Relaxed structures: amorphous B40N29C26H5 at 2.965 g/cm³

A learned potential made each cell by melting and quenching, and DFT then relaxed it at 0 K.

A cell of the glass, at a fixed density (B41C27H5N30), relaxed in r2SCAN+rVV10:
103
Lattice="8.7416 0 0 0 8.7416 0 0 0 8.7416" pbc="T T T"
C 6.83 6.975 0.016
B 5.57 3.703 0.116
C 3.093 4.855 0.144
C 0.778 5.866 0.325
C 2.164 5.935 0.284
C 8.096 3.991 0.506
N 4.373 2.798 0.572
C 6.926 3.179 0.622
B 2.591 0.559 0.65
B 6.673 0.864 0.845
B 7.919 7.744 0.821
C 1.578 2.814 0.875
C 0.484 7.031 0.972
B 2.997 3.576 1.149
C 8.123 0.459 1.179
H 5.898 5.106 1.203
B 1.943 7.54 1.187
N 4.669 6.911 1.333
C 4.735 1.695 1.44
B 6.088 6.281 1.4
N 3.907 0.652 1.469
C 0.358 3.532 1.516
C 1.686 1.487 1.642
H 4.108 6.115 1.647
H 0.731 4.432 2.001
C 5.973 1.507 2.105
C 6.882 2.725 2.128
C 0.327 1.173 2.223
B 4.044 8.03 2.255
C 8.396 2.56 2.518
N 2.569 7.593 2.466
B 2.913 1.79 2.69
N 3.198 3.252 2.662
N 6.667 6.274 2.897
N 6.284 3.736 3.014
B 7.059 4.914 3.291
B 7.657 7.303 3.25
H 4.545 4.86 3.356
N 0.311 6.928 3.415
B 5.905 0.568 3.471
B 1.502 7.828 3.536
N 7.198 8.582 3.53
N 0.768 0.486 3.619
B 2.267 3.784 3.575
N 4.831 8.144 3.579
N 1.979 5.174 3.654
B 0.65 5.601 3.688
N 4.33 5.785 3.715
B 2.995 6.202 3.745
N 3.169 1.108 4.008
B 8.629 3.136 4.039
B 5.435 6.715 4.031
N 8.321 4.703 4.082
B 8.241 0.267 4.353
B 1.715 1.354 4.427
N 1.384 2.891 4.403
B 6.155 3.159 4.438
B 3.644 8.478 4.431
N 5.667 1.663 4.59
N 2.603 7.359 4.703
B 4.235 1.612 5.114
N 7.558 2.805 5.062
N 5.477 4.117 5.379
B 6.883 1.583 5.644
B 8.305 5.2 5.598
C 6.046 6.846 5.574
N 7.944 0.51 5.672
N 3.515 2.838 5.74
B 4.092 4.135 5.73
B 2.018 2.711 5.832
H 7.847 3.433 5.839
N 1.686 1.179 5.916
B 2.271 6.642 6.07
N 0.811 6.004 6.199
C 4.354 0.378 6.289
C 7.03 5.952 6.257
B 0.347 0.774 6.53
B 6.016 4.787 6.485
N 3.353 5.339 6.49
B 5.358 7.839 6.461
B 2.78 0.428 6.806
B 0.431 4.559 6.889
N 6.389 1.907 7.02
N 1.571 3.541 7.035
B 0.066 6.912 7.085
C 2.167 7.771 7.203
C 5.101 1.273 7.387
B 2.6 4.513 7.441
C 0.728 8.189 7.457
C 7.582 6.19 7.71
N 0.037 1.72 7.784
N 5.39 4.576 7.782
N 2.674 1.383 8.047
B 3.964 2.062 8.048
B 4.259 5.51 7.978
B 7.346 2.137 8.082
B 1.402 2.437 8.128
C 5.672 7.715 8.066
C 8.496 5.021 8.318
C 5.76 0.349 8.402
B 0.159 0.434 8.512
B 2.889 7.464 8.523
C 4.391 7.036 8.604

A cell of the glass, at a fixed density (B41C27H5N30), relaxed in r2SCAN+rVV10:
103
Lattice="8.7416 0 0 0 8.7416 0 0 0 8.7416" pbc="T T T"
N 4.065 0.149 0.012
N 1.51 2.297 0.133
N 6.629 7.733 0.105
N 0.019 0.198 0.221
N 3.362 3.903 0.174
B 7.788 6.756 0.21
B 3.193 7.859 0.234
B 4.074 5.105 0.484
B 1.023 7.819 0.495
N 6.65 1.455 0.672
B 2.053 3.494 0.75
B 5.85 6.686 0.797
B 7.365 0.087 0.93
B 8.706 4.773 0.915
B 0.825 1.295 1.021
B 7.599 2.462 1.13
N 7.23 3.865 1.127
B 4.325 0.928 1.196
N 8.21 6.098 1.362
C 5.529 1.724 1.51
C 3.376 5.839 1.593
C 3.147 7.277 1.622
N 1.108 4.193 1.734
C 1.735 7.703 1.917
C 1.879 0.51 2.001
N 8.61 2.008 1.99
C 3.175 1.193 2.057
C 5.519 2.814 2.338
N 5.662 6.686 2.282
C 7.57 8.54 2.443
C 6.593 3.901 2.517
B 0.508 3.173 2.722
C 3.022 5.193 2.724
B 4.317 7.414 2.717
C 3.091 2.303 2.832
B 8.375 6.39 2.811
B 5.568 5.237 2.987
C 4.298 3.079 3.069
C 1.127 6.916 3.091
B 6.811 7.512 3.084
B 8.509 0.849 3.153
B 1.593 5.304 3.231
C 1.343 0.901 3.267
N 4.108 4.514 3.271
C 1.75 2.381 3.514
C 7.841 3.747 3.481
C 8.137 5.191 4.012
N 4.332 7.769 4.096
N 1.908 0.198 4.432
B 1.287 7.635 4.414
B 4.929 2.633 4.508
N 5.57 5.598 4.455
C 0.805 4.899 4.637
N 6.905 7.476 4.575
N 8.307 1.138 4.713
B 7.854 2.754 4.741
B 3.484 0.073 4.837
B 5.497 7.065 4.838
H 6.188 0.478 4.868
B 4.212 4.909 4.86
N 4.255 1.388 5.016
C 1.78 2.548 5.046
B 6.98 5.524 4.982
B 7.407 0.023 5.21
N 6.338 2.581 5.301
B 1.09 1.164 5.36
C 0.658 3.526 5.368
N 4.366 3.61 5.532
B 1.68 5.861 5.485
B 5.666 1.239 5.661
B 3.297 2.489 5.723
C 3.195 5.732 5.827
N 1.06 7.192 5.885
B 5.703 3.56 6.299
H 0.652 3.69 6.435
C 6.664 4.956 6.395
B 3.894 7.011 6.36
C 3.293 8.367 6.405
H 7.983 2.455 6.628
N 5.381 7.005 6.573
B 8.52 7.134 6.638
H 3.129 5.042 6.688
N 7.672 8.34 6.664
N 1.175 0.746 6.871
C 1.922 8.172 6.891
N 5.603 0.745 7.091
C 5.793 5.787 7.138
N 3.333 2.058 7.239
B 6.283 8.14 7.335
B 4.093 0.619 7.373
B 8.527 0.685 7.528
N 7.803 1.999 7.516
B 7.562 4.436 7.55
H 1.184 4.793 7.626
B 1.985 1.773 7.688
N 5.532 3.098 7.847
N 8.435 6.31 7.761
B 6.372 1.812 7.92
C 0.195 4.959 8.048
B 4.073 3.009 8.07
N 1.988 7.586 8.187
C 5.446 5.54 8.561
B 6.38 4.174 8.668

A cell of the glass, at a fixed density (B42C27H6N30), relaxed in r2SCAN+rVV10:
105
Lattice="8.7704 0 0 0 8.7704 0 0 0 8.7704" pbc="T T T"
N 1.498 2.69 0.011
B 2.915 2.422 0.054
N 0.298 7.184 0.128
B 7.455 7.159 0.085
B 5.349 7.907 0.073
B 6.828 2.412 0.169
H 2.672 4.699 0.333
B 5.036 6.163 0.438
C 6.773 8.596 0.384
B 2.937 6.738 0.507
N 4.886 4.826 0.719
N 2.172 5.453 0.813
N 3.37 1.394 0.95
B 0.594 2.015 0.923
N 8.068 2.623 1.243
B 2.421 0.413 1.343
N 5.74 2.347 1.265
N 7.397 6.459 1.425
B 4.672 1.368 1.47
B 8.149 4.136 1.543
B 8.671 6.98 1.497
N 2.837 7.731 1.582
N 1.07 0.863 1.691
H 2.453 2.944 1.815
B 4.52 7.522 1.763
C 7.234 0.211 1.863
B 5.278 3.82 1.876
B 6.974 1.893 2.142
C 1.952 4.935 2.286
C 4.854 0.17 2.439
N 6.708 4.405 2.41
B 8.749 0.07 2.532
N 0.446 4.778 2.514
B 6.64 5.929 2.589
C 2.625 3.567 2.657
H 4.619 5.528 2.74
N 0.641 7.386 2.665
C 6.226 0.002 2.818
N 5.139 6.45 2.778
C 2.115 7.491 2.851
C 4.096 3.688 2.958
B 0.171 6.106 3.434
B 1.441 1.305 3.495
N 6.861 2.235 3.524
B 2.381 6.009 3.454
C 2.497 8.733 3.746
C 4.03 0.299 3.758
C 1.681 2.859 3.754
B 6.821 3.651 3.797
B 0.605 3.987 3.845
N 7.5 6.296 3.857
N 0.086 0.667 3.967
H 4.081 1.359 4.034
B 4.644 6.889 4.145
C 6.41 8.639 4.21
B 7.447 1.254 4.415
B 4.32 3.954 4.374
N 3.495 6.229 4.391
N 8.056 3.97 4.607
C 1.139 5.522 4.614
B 7.37 7.558 4.596
N 5.699 4.181 4.747
C 4.989 8.276 4.769
B 8.068 5.426 5.008
C 2.046 8.199 5.083
B 0.562 8.617 5.211
H 5.239 1.753 5.278
B 2.084 2.966 5.339
B 2.461 6.744 5.31
C 3.345 3.909 5.631
N 8.189 7.739 5.776
N 7.689 1.659 5.891
B 8.071 3.183 5.933
C 5.9 4.437 6.014
N 2.518 1.801 6.13
B 0.95 4.987 6.08
C 4.859 8.737 6.22
B 1.981 0.457 6.253
C 5.188 1.315 6.275
C 3.607 5.092 6.411
B 7.916 6.475 6.372
B 0.026 0.869 6.506
N 0.701 3.565 6.455
B 3.523 2.672 6.641
C 7.002 3.927 6.759
C 4.937 5.158 6.848
C 2.697 6.202 6.8
B 6.558 1.294 6.866
N 1.397 5.745 7.204
C 4.665 7.833 7.403
B 5.538 6.484 7.531
N 7.105 6.319 7.624
C 3.187 7.284 7.731
C 2.198 8.478 7.679
N 8.645 0.727 7.918
B 0.765 3.568 7.938
B 7.397 4.837 7.947
N 3.847 3.079 8.003
H 2.77 0.522 8.084
N 6.444 3.638 8.11
C 7.175 0.935 8.219
B 4.929 4.063 8.193
B 0.778 8.409 8.263
B 0.902 5.741 8.588
N 8.663 4.588 8.721

A cell of the glass, at a fixed density (B42C27H5N31), relaxed in r2SCAN+rVV10:
105
Lattice="8.8018 0 0 0 8.8018 0 0 0 8.8018" pbc="T T T"
H 7.398 0.802 0.073
B 0.71 2.649 0.105
N 5.203 0.301 0.249
N 8.383 3.62 0.19
B 0.204 0.016 0.379
N 2.054 3.311 0.556
B 6.067 5.379 0.591
B 3.078 2.232 0.697
N 4.555 2.583 0.865
C 0.188 7.286 0.874
B 5.547 7.764 0.92
B 2.206 0.767 1.003
N 0.753 1.257 1.01
C 4.619 5.123 1.198
B 8.311 4.298 1.378
B 5.14 1.331 1.461
N 7.203 5.335 1.612
N 2.354 5.836 1.796
B 3.745 6.166 1.828
B 1.951 4.299 1.903
B 7.838 6.729 1.875
B 1.457 7.095 1.906
N 6.713 7.838 1.935
N 6.522 1.508 2.003
B 4.517 3.758 1.972
N 2.188 8.481 2.004
N 4.448 7.451 2.12
B 7.266 0.344 2.19
N 0.516 4.046 2.415
B 1.025 0.826 2.545
B 2.985 1.967 2.601
N 4.198 1.016 2.729
N 3.121 3.552 2.703
B 6.3 5.028 2.756
B 3.481 8.41 2.79
B 6.762 2.565 2.883
N 8.469 0.361 3.016
N 5.792 3.663 2.961
B 5.793 7.541 3.19
H 8.561 8.168 3.295
C 8.425 6.465 3.384
C 0.936 6.846 3.356
N 1.859 1.578 3.486
H 3.937 6.039 3.455
B 0.224 3.389 3.637
C 6.141 6.135 3.843
B 4.958 0.972 4.011
C 7.769 2.533 4.079
B 2.648 3.971 4.071
B 8.194 1.061 4.3
C 7.52 5.918 4.298
N 5.713 8.598 4.333
C 3.143 7.717 4.425
C 3.827 6.363 4.483
C 1.654 7.234 4.534
B 2.047 2.352 4.715
B 5.721 3.439 4.655
C 1.194 3.582 4.824
C 4.805 2.177 4.983
C 2.86 5.33 4.95
C 5.19 5.943 4.973
C 3.447 2.802 5.212
C 7.166 3.403 5.228
N 4.959 4.562 5.154
N 8.554 0.155 5.315
C 7.764 4.87 5.306
B 1.023 8.406 5.275
C 3.671 4.207 5.359
B 0.512 4.876 5.52
C 1.628 6.025 5.506
C 3.253 8.59 5.685
B 5.718 8.272 5.877
N 2.081 0.182 6.095
N 5.641 6.708 6.219
B 5.03 1.562 6.36
C 4.379 0.157 6.535
B 1.129 3.635 6.626
B 8.187 0.409 6.716
H 4.945 4.473 6.747
C 7.259 2.781 6.761
C 8.158 5.071 6.761
N 8.265 1.844 6.946
B 2.313 5.875 6.895
N 6.831 8.565 7
N 8.222 6.448 7.152
C 0.793 2.266 7.328
N 1.989 4.555 7.307
B 6.894 7.063 7.262
B 1.658 0.898 7.358
N 5.989 2.026 7.393
B 4.878 6.627 7.501
N 0.458 8.653 7.743
B 7.537 3.988 7.755
C 4.847 4.311 7.779
C 3.432 6.418 7.873
B 4.082 0.329 8.057
B 6.431 0.707 8.131
B 0.193 7.174 8.137
N 2.821 0.932 8.423
B 5.319 3.021 8.402
N 6.188 4.276 8.417
B 2.597 4.285 8.497
C 3.883 5.071 8.648
N 5.91 6.76 8.577
H 3.007 7.13 8.59

A cell of the glass, at a fixed density (B41C27H5N30), relaxed in r2SCAN+rVV10:
103
Lattice="8.7416 0 0 0 8.7416 0 0 0 8.7416" pbc="T T T"
B 7.817 1.27 0.042
B 5.712 6.213 0.116
C 2.319 1.902 0.154
N 4.714 1.168 0.351
C 1.086 5.687 0.425
C 3.801 7.685 0.449
N 2.523 5.271 0.514
N 5.351 7.564 0.564
C 8.627 2.466 0.739
B 0.747 8.404 0.711
B 7.531 3.574 0.762
B 5.944 1.688 0.866
B 5.087 4.257 0.978
N 6.121 3.133 1.069
C 1.272 7.027 1.093
C 2.367 1.016 1.192
B 3.715 0.278 1.347
B 2.836 6.743 1.251
B 2.637 4.242 1.533
B 0.509 4.768 1.538
N 5.682 5.527 1.631
C 6.863 0.77 1.666
N 3.9 3.708 1.703
C 1.137 0.679 1.911
B 6.448 7.996 1.859
N 7.893 4.551 1.999
B 7.06 5.731 1.978
C 0.296 1.921 2.063
N 7.612 7.003 2.055
N 1.461 4.091 2.276
B 0.33 7.151 2.324
B 5.879 2.514 2.459
N 3.405 6.82 2.632
C 7.823 1.387 2.705
B 4.316 2.866 2.741
B 4.861 6.204 2.818
C 4.063 8.283 2.783
B 0.681 3.115 3.125
C 5.461 7.697 3.092
C 7.956 3.76 3.301
B 1.097 0.174 3.432
C 7.083 2.543 3.359
N 0.957 7.282 3.648
N 8.441 0.623 3.747
N 4.845 5.182 3.876
B 2.436 6.646 3.852
N 3.682 3.026 4.06
B 3.588 4.515 4.058
B 3.589 0.012 4.192
N 2.431 5.222 4.346
H 6.909 5.308 4.345
C 6.005 8.055 4.343
N 2.245 0.78 4.427
C 7.669 4.566 4.58
C 5.099 0.424 4.732
N 1.182 3.089 4.674
B 1.248 4.608 4.745
C 6.939 2.191 4.85
B 2.488 2.287 4.786
B 8.734 6.915 4.896
N 3.079 7.487 4.912
B 8.081 1.134 4.96
C 5.569 1.7 4.993
N 0.074 5.358 5.008
B 5.233 5.288 5.244
C 7.18 7.583 5.194
C 4.642 2.802 5.27
C 7.061 3.526 5.619
B 2.119 8.446 5.588
H 7.462 8.526 5.66
C 5.569 3.883 5.878
B 0.788 2.44 5.966
N 5.115 6.477 6.013
N 0.195 1.18 6.121
B 3.743 6.926 6.101
N 0.845 7.616 6.12
C 3.379 2.51 6.15
B 5.017 0.693 6.377
B 6.275 7.232 6.551
C 2.91 0.035 6.881
C 3.699 1.243 6.856
B 0.298 0.023 6.971
B 7.876 3.486 7.023
B 1.393 6.55 6.984
N 2.817 6.243 7.077
N 5.806 8.579 7.116
N 0.677 3.221 7.169
H 1.075 4.177 7.197
C 3.544 3.509 7.328
B 4.918 4.096 7.251
N 0.566 5.785 7.831
B 3.212 7.657 7.756
H 7.132 1.747 7.861
B 7.894 5.529 7.875
N 6.93 6.573 7.896
B 3.294 5.029 7.959
N 7.399 4.224 8.123
B 3.698 2.06 8.245
H 7.444 7.411 8.238
N 8.619 0.058 8.339
N 4.834 5.071 8.353
B 5.245 8.671 8.404
B 1.015 2.549 8.512

A cell of the glass, at a fixed density (B43C27H5N30), relaxed in r2SCAN+rVV10:
105
Lattice="8.7941 0 0 0 8.7941 0 0 0 8.7941" pbc="T T T"
C 1.845 8.139 0.036
B 7.667 2.446 0.088
B 1.57 3.772 0.074
C 1.615 5.325 0.144
B 5.637 3.202 0.223
B 5.035 0.842 0.29
B 0.502 1.056 0.535
C 2.033 0.83 0.563
N 6.157 1.749 0.738
B 0.483 6.136 0.744
H 7.267 6.453 0.72
C 5.469 6.993 0.734
B 7.279 4.393 0.847
B 4.027 7.63 0.847
C 8.467 8.561 0.9
B 4.844 5.516 1.029
N 7.889 5.73 1.03
C 0.876 7.591 1.011
N 5.77 4.308 1.288
C 8.176 3.192 1.442
C 4.105 0.322 1.521
C 2.945 1.081 1.748
C 0.815 3.441 1.657
H 3.327 3.7 1.699
B 1.492 4.889 1.813
B 6.056 7.681 2.047
C 6.675 1.475 2.187
B 7.808 0.198 2.255
H 5.648 4.019 2.256
C 2.936 4.506 2.337
C 3.858 5.672 2.305
B 3.135 7.18 2.362
C 1.543 7.439 2.42
C 7.517 2.644 2.631
B 8.033 6.059 2.599
C 4.965 8.714 2.664
C 0.836 6.076 2.8
N 1.285 2.736 2.939
N 7.155 7.314 2.892
N 0.032 0.614 3.229
C 5.584 1.203 3.159
B 2.448 1.657 3.189
B 1.191 8.615 3.426
B 8.72 2.12 3.495
N 4.095 7.844 3.547
B 2.311 3.761 3.56
B 4.232 6.313 3.631
N 7.301 5.201 3.659
B 4.774 2.543 3.771
B 7.085 3.685 3.837
B 6.645 6.416 4.005
N 3.321 2.61 4.12
N 5.597 3.553 4.25
B 1.095 5.873 4.282
N 2.185 0.531 4.351
C 5.993 1.18 4.532
N 1.74 4.604 4.711
N 8.166 2.896 4.794
B 3.64 8.636 4.783
N 4.118 5.653 4.992
H 6.034 8.089 5.089
N 0.912 7.004 5.157
N 4.921 0.811 5.287
C 6.062 7.057 5.337
B 5.033 4.359 5.352
B 7.368 1.68 5.452
B 0.451 3.622 5.542
B 1.352 1.069 5.611
B 2.945 2.838 5.551
B 8.521 7.81 5.586
B 2.871 4.995 5.69
C 8.587 0.547 5.796
C 4.67 6.647 5.947
N 1.528 2.57 6.039
N 3.603 7.694 6.004
N 3.844 3.716 6.266
B 7.498 5.356 6.314
C 7.332 6.934 6.252
B 1.785 7.106 6.338
N 6.083 4.737 6.426
N 8.715 4.635 6.549
B 5.353 1.184 6.644
N 6.438 2.097 6.632
N 2.236 5.729 6.824
N 2.334 0.548 7.007
B 6.366 3.441 7.122
B 8.717 0.332 7.349
B 5.165 5.861 7.303
B 3.6 8.458 7.286
B 1.029 4.986 7.44
C 1.326 8.309 7.447
B 1.219 2.622 7.614
C 7.034 7.34 7.65
N 4.741 0.537 7.734
B 4.129 3.749 7.921
C 2.401 1.484 8.073
N 0.049 1.768 8.132
B 2.887 5.965 8.211
N 5.97 6.8 8.166
N 7.037 3.651 8.326
N 4.206 5.219 8.332
C 7.71 8.426 8.326
H 6.866 0.299 8.426
B 2.852 2.806 8.465
N 3.129 7.491 8.51
